Relaxed crystal structures

IrO2 (P42/mnm), relaxed in HSE06:
{"group": "P4_2/mnm", "cell": {"a": 4.49, "c": 3.141}, "sites": [["Ir", "2a", 0, 0, 0], ["O", "4f", 0.307, 0.307, 0]]}

Ru2B (P42/mnm), relaxed in HSE06:
{"group": "P4_2/mnm", "cell": {"a": 4.992, "c": 2.988}, "sites": [["B", "2a", 0, 0, 0], ["Ru", "4f", 0.2962, 0.2962, 0]]}

Ru2B (Pnnm), relaxed in HSE06:
{"group": "Pnnm", "cell": {"a": 4.968, "b": 4.792, "c": 2.912}, "sites": [["B", "2a", 0, 0, 0], ["Ru", "4g", 0.2302, 0.3803, 0]]}

RuO2 (P42/mnm), relaxed in HSE06:
{"group": "P4_2/mnm", "cell": {"a": 4.497, "c": 3.096}, "sites": [["Ru", "2a", 0, 0, 0], ["O", "4f", 0.3043, 0.3043, 0]]}

Rh2B (P42/mnm), relaxed in HSE06:
{"group": "P4_2/mnm", "cell": {"a": 4.982, "c": 2.92}, "sites": [["B", "2a", 0, 0, 0], ["Rh", "4f", 0.2934, 0.2934, 0]]}

Ir2B (P42/mnm), relaxed in HSE06:
{"group": "P4_2/mnm", "cell": {"a": 5.121, "c": 2.823}, "sites": [["B", "2a", 0, 0, 0], ["Ir", "4f", 0.2841, 0.2841, 0]]}

Pt2B (P42/mnm), relaxed in HSE06:
{"group": "P4_2/mnm", "cell": {"a": 4.987, "c": 3.187}, "sites": [["B", "2a", 0, 0, 0], ["Pt", "4f", 0.301, 0.301, 0]]}

Pt2B (P42/mnm), relaxed in r2SCAN:
{"group": "P4_2/mnm", "cell": {"a": 4.994, "c": 3.217}, "sites": [["B", "2a", 0, 0, 0], ["Pt", "4f", 0.3016, 0.3016, 0]]}

OsO2 (P42/mnm), relaxed in HSE06:
{"group": "P4_2/mnm", "cell": {"a": 4.501, "c": 3.171}, "sites": [["Os", "2a", 0, 0, 0], ["O", "4f", 0.3065, 0.3065, 0]]}
